Relaxed structures: P63/mmc MnAs(10-10) on F-43m GaP(110)

1 cell of MnAs(10-10) on 1 of GaP(110), with [1-210] along [1-10]; the film is strained by +2.9% and −4.4% in the plane and +0.9% along its normal. The learned potential PET-MAD placed the film on the substrate, for up to three pairs of terminations. DFT then relaxed up to 6 Å on each side of the interface, with the rest of the substrate held and the rest of the film rigid, and the same atoms of each slab alone.

The interface (8 As, 10 Ga, 8 Mn and 10 P atoms), relaxed in r2SCAN+rVV10:
36
Lattice="3.8427 0 0 0 5.4344 0 0 0 44.8" pbc="T T F"
P 3.837 1.202 6.967
Ga 1.916 2.338 7.567
Ga 3.842 0.001 9.016
P 1.919 4.078 9.102
P 3.842 1.336 10.993
Ga 1.922 2.704 11.031
Ga 0 0 12.93
P 1.921 4.076 12.93
P 0 1.359 14.851
Ga 1.921 2.717 14.851
Ga 0 0 16.772
P 1.921 4.076 16.772
P 0 1.359 18.694
Ga 1.921 2.717 18.694
P 1.922 4.066 20.647
Ga 0 5.422 20.59
P 0 1.354 22.489
Ga 1.922 2.712 22.608
Ga 0 5.357 24.323
P 1.922 4.017 24.612
As 0.001 1.52 26.172
Mn 1.922 2.973 26.889
Mn 1.922 0.258 27.206
As 0.001 4.306 28.106
As 1.922 1.713 29.251
Mn 0.001 0.305 30.262
Mn 0.001 3.026 30.335
As 1.922 4.386 31.377
As 0.001 1.669 32.465
Mn 1.922 0.31 33.553
Mn 1.922 3.027 33.553
As 0.001 4.386 34.64
As 1.922 1.669 35.728
Mn 0.001 0.31 36.816
Mn 0.001 3.027 36.816
As 1.922 4.386 37.904

The strained slab of P63/mmc MnAs(10-10) alone (8 As and 8 Mn atoms), relaxed in r2SCAN+rVV10:
16
Lattice="3.8427 0 0 0 5.4344 0 0 0 25.6" pbc="T T F"
As 0.001 1.611 6.922
Mn 1.923 0.298 7.993
Mn 1.923 2.923 7.992
As 0.001 4.328 8.942
As 1.922 1.611 10.193
Mn 0.001 0.243 11.178
Mn 0.001 2.979 11.178
As 1.922 4.328 12.256
As 0.001 1.611 13.344
Mn 1.922 0.252 14.432
Mn 1.922 2.97 14.432
As 0.001 4.328 15.519
As 1.922 1.611 16.607
Mn 0.001 0.252 17.695
Mn 0.001 2.97 17.695
As 1.922 4.328 18.783
